Relaxed crystal structures

SrMgCd2 (Fm-3m), relaxed in r2SCAN:
{"group": "Fm-3m", "cell": {"a": 7.509}, "sites": [["Sr", "4a", 0, 0, 0], ["Mg", "4b", 0.5, 0.5, 0.5], ["Cd", "8c", 0.25, 0.25, 0.25]]}

SrTl2Pb (P4/mmm), relaxed in r2SCAN:
{"group": "P4/mmm", "cell": {"a": 4.92, "c": 5.068}, "sites": [["Sr", "1a", 0, 0, 0], ["Pb", "1c", 0.5, 0.5, 0], ["Tl", "2e", 0, 0.5, 0.5]]}

SrTl2Pb (P4/mmm), relaxed in PBEsol:
{"group": "P4/mmm", "cell": {"a": 4.86, "c": 4.973}, "sites": [["Sr", "1a", 0, 0, 0], ["Pb", "1c", 0.5, 0.5, 0], ["Tl", "2e", 0, 0.5, 0.5]]}

SrTlPb2 (P4/mmm), relaxed in PBEsol:
{"group": "P4/mmm", "cell": {"a": 4.887, "c": 4.998}, "sites": [["Sr", "1a", 0, 0, 0], ["Tl", "1c", 0.5, 0.5, 0], ["Pb", "2e", 0, 0.5, 0.5]]}

SrHgTl2 (P4/mmm), relaxed in PBEsol:
{"group": "P4/mmm", "cell": {"a": 4.756, "c": 4.964}, "sites": [["Sr", "1a", 0, 0, 0], ["Hg", "1c", 0.5, 0.5, 0], ["Tl", "2e", 0, 0.5, 0.5]]}

SrCdTl2 (P4/mmm), relaxed in PBEsol:
{"group": "P4/mmm", "cell": {"a": 4.906, "c": 4.652}, "sites": [["Sr", "1a", 0, 0, 0], ["Cd", "1c", 0.5, 0.5, 0], ["Tl", "2e", 0, 0.5, 0.5]]}

SrHg2Tl (P4/mmm), relaxed in r2SCAN:
{"group": "P4/mmm", "cell": {"a": 5.005, "c": 4.568}, "sites": [["Sr", "1a", 0, 0, 0], ["Tl", "1c", 0.5, 0.5, 0], ["Hg", "2e", 0, 0.5, 0.5]]}

SrHg2Tl (Fm-3m), relaxed in PBEsol:
{"group": "Fm-3m", "cell": {"a": 7.51}, "sites": [["Sr", "4a", 0, 0, 0], ["Tl", "4b", 0.5, 0.5, 0.5], ["Hg", "8c", 0.25, 0.25, 0.25]]}

SrHgTl2 (P4/mmm), relaxed in r2SCAN:
{"group": "P4/mmm", "cell": {"a": 4.818, "c": 5.065}, "sites": [["Sr", "1a", 0, 0, 0], ["Hg", "1c", 0.5, 0.5, 0], ["Tl", "2e", 0, 0.5, 0.5]]}

SrHgTl2 (Cmcm), relaxed in r2SCAN:
{"group": "Cmcm", "cell": {"a": 6.741, "b": 13.93, "c": 5.047}, "sites": [["Sr", "4c", 0, 0.1981, 0.25], ["Hg", "4c", 0, 0.6414, 0.25], ["Tl", "8g", 0.2423, 0.932, 0.25]]}
